Relaxed structures from a DFT study of O2 adsorbed on Ir(111)

They can include metastable forms and reference structures, such as a clean host or a free molecule. Learned potentials proposed many of the starting structures, and made any amorphous part.

A slab (Ir96O2), relaxed in rev-vdW-DF2 with the first 64 atoms held:
98
Lattice="10.9144 0 0 -5.4572 9.4522 0 0 0 25" pbc="T T F"
Ir 1.364 0.788 6
Ir 4.093 0.788 6
Ir 6.822 0.788 6
Ir 9.55 0.788 6
Ir 0 3.151 6
Ir 2.729 3.151 6
Ir 5.457 3.151 6
Ir 8.186 3.151 6
Ir -1.364 5.514 6
Ir 1.364 5.514 6
Ir 4.093 5.514 6
Ir 6.822 5.514 6
Ir -2.729 7.877 6
Ir 0 7.877 6
Ir 2.729 7.877 6
Ir 5.457 7.877 6
Ir 0 0 8.228
Ir 2.729 0 8.228
Ir 5.457 0 8.228
Ir 8.186 0 8.228
Ir -1.364 2.363 8.228
Ir 1.364 2.363 8.228
Ir 4.093 2.363 8.228
Ir 6.822 2.363 8.228
Ir -2.729 4.726 8.228
Ir 0 4.726 8.228
Ir 2.729 4.726 8.228
Ir 5.457 4.726 8.228
Ir -4.093 7.089 8.228
Ir -1.364 7.089 8.228
Ir 1.364 7.089 8.228
Ir 4.093 7.089 8.228
Ir 0 1.575 10.456
Ir 2.729 1.575 10.456
Ir 5.457 1.575 10.456
Ir 8.186 1.575 10.456
Ir -1.364 3.938 10.456
Ir 1.364 3.938 10.456
Ir 4.093 3.938 10.456
Ir 6.822 3.938 10.456
Ir -2.729 6.301 10.456
Ir 0 6.301 10.456
Ir 2.729 6.301 10.456
Ir 5.457 6.301 10.456
Ir -4.093 8.665 10.456
Ir -1.364 8.665 10.456
Ir 1.364 8.665 10.456
Ir 4.093 8.665 10.456
Ir 1.364 0.788 12.684
Ir 4.093 0.788 12.684
Ir 6.822 0.788 12.684
Ir 9.55 0.788 12.684
Ir 0 3.151 12.684
Ir 2.729 3.151 12.684
Ir 5.457 3.151 12.684
Ir 8.186 3.151 12.684
Ir -1.364 5.514 12.684
Ir 1.364 5.514 12.684
Ir 4.093 5.514 12.684
Ir 6.822 5.514 12.684
Ir -2.729 7.877 12.684
Ir 0 7.877 12.684
Ir 2.729 7.877 12.684
Ir 5.457 7.877 12.684
Ir 2.733 0.023 14.938
Ir 4.069 2.345 14.928
Ir -1.364 2.364 14.889
Ir 1.361 2.358 14.893
Ir 6.819 2.362 14.896
Ir -2.717 4.729 14.893
Ir 0.022 4.708 14.938
Ir 2.708 4.704 14.931
Ir 5.456 4.72 14.885
Ir -4.081 7.094 14.89
Ir -1.358 7.089 14.906
Ir 1.369 7.082 14.901
Ir 4.095 7.08 14.895
Ir -5.449 9.447 14.892
Ir 2.729 9.447 14.895
Ir 0.001 9.451 14.9
Ir -0.053 1.539 17.051
Ir 5.491 1.568 17.083
Ir 8.189 1.567 17.078
Ir -1.368 3.928 17.078
Ir 6.844 3.936 17.077
Ir 4.172 3.967 17.054
Ir -2.719 6.299 17.08
Ir 0.008 6.309 17.085
Ir 2.746 6.313 17.081
Ir 5.476 6.3 17.078
Ir -1.342 8.646 17.086
Ir 4.102 8.65 17.081
Ir -4.09 8.652 17.076
Ir 1.376 8.658 17.086
Ir 2.746 1.585 17.198
Ir 1.393 3.927 17.2
O 2.398 2.136 19.058
O 1.712 3.359 19.058

A slab (Ir96O2), relaxed in rev-vdW-DF2 with the first 64 atoms held:
98
Lattice="10.9144 0 0 -5.4572 9.4522 0 0 0 25" pbc="T T F"
Ir 1.364 0.788 6
Ir 4.093 0.788 6
Ir 6.822 0.788 6
Ir 9.55 0.788 6
Ir 0 3.151 6
Ir 2.729 3.151 6
Ir 5.457 3.151 6
Ir 8.186 3.151 6
Ir -1.364 5.514 6
Ir 1.364 5.514 6
Ir 4.093 5.514 6
Ir 6.822 5.514 6
Ir -2.729 7.877 6
Ir 0 7.877 6
Ir 2.729 7.877 6
Ir 5.457 7.877 6
Ir 0 0 8.228
Ir 2.729 0 8.228
Ir 5.457 0 8.228
Ir 8.186 0 8.228
Ir -1.364 2.363 8.228
Ir 1.364 2.363 8.228
Ir 4.093 2.363 8.228
Ir 6.822 2.363 8.228
Ir -2.729 4.726 8.228
Ir 0 4.726 8.228
Ir 2.729 4.726 8.228
Ir 5.457 4.726 8.228
Ir -4.093 7.089 8.228
Ir -1.364 7.089 8.228
Ir 1.364 7.089 8.228
Ir 4.093 7.089 8.228
Ir 0 1.575 10.456
Ir 2.729 1.575 10.456
Ir 5.457 1.575 10.456
Ir 8.186 1.575 10.456
Ir -1.364 3.938 10.456
Ir 1.364 3.938 10.456
Ir 4.093 3.938 10.456
Ir 6.822 3.938 10.456
Ir -2.729 6.301 10.456
Ir 0 6.301 10.456
Ir 2.729 6.301 10.456
Ir 5.457 6.301 10.456
Ir -4.093 8.665 10.456
Ir -1.364 8.665 10.456
Ir 1.364 8.665 10.456
Ir 4.093 8.665 10.456
Ir 1.364 0.788 12.684
Ir 4.093 0.788 12.684
Ir 6.822 0.788 12.684
Ir 9.55 0.788 12.684
Ir 0 3.151 12.684
Ir 2.729 3.151 12.684
Ir 5.457 3.151 12.684
Ir 8.186 3.151 12.684
Ir -1.364 5.514 12.684
Ir 1.364 5.514 12.684
Ir 4.093 5.514 12.684
Ir 6.822 5.514 12.684
Ir -2.729 7.877 12.684
Ir 0 7.877 12.684
Ir 2.729 7.877 12.684
Ir 5.457 7.877 12.684
Ir 0.009 0.001 14.9
Ir 2.732 0.027 14.939
Ir -1.357 2.363 14.897
Ir 1.369 2.375 14.91
Ir 4.094 2.362 14.892
Ir 6.828 2.361 14.895
Ir -2.727 4.728 14.894
Ir 0.011 4.72 14.919
Ir 2.72 4.716 14.91
Ir 5.436 4.71 14.939
Ir -4.09 7.088 14.895
Ir -1.365 7.087 14.894
Ir 1.368 7.083 14.897
Ir 4.097 7.08 14.9
Ir 0.005 9.448 14.895
Ir 2.736 9.448 14.893
Ir -0.013 1.547 17.074
Ir 2.789 1.549 17.135
Ir 5.523 1.537 17.073
Ir 8.208 1.565 17.082
Ir -1.363 3.929 17.078
Ir 4.146 3.899 17.135
Ir 6.856 3.931 17.079
Ir -2.718 6.295 17.078
Ir 0.008 6.305 17.077
Ir 2.747 6.327 17.074
Ir 5.468 6.296 17.083
Ir -1.341 8.639 17.079
Ir -4.083 8.657 17.084
Ir 1.384 8.65 17.082
Ir 4.114 8.652 17.086
Ir 1.335 3.955 17.165
O 3.196 2.881 18.772
O 1.935 3.608 19.007
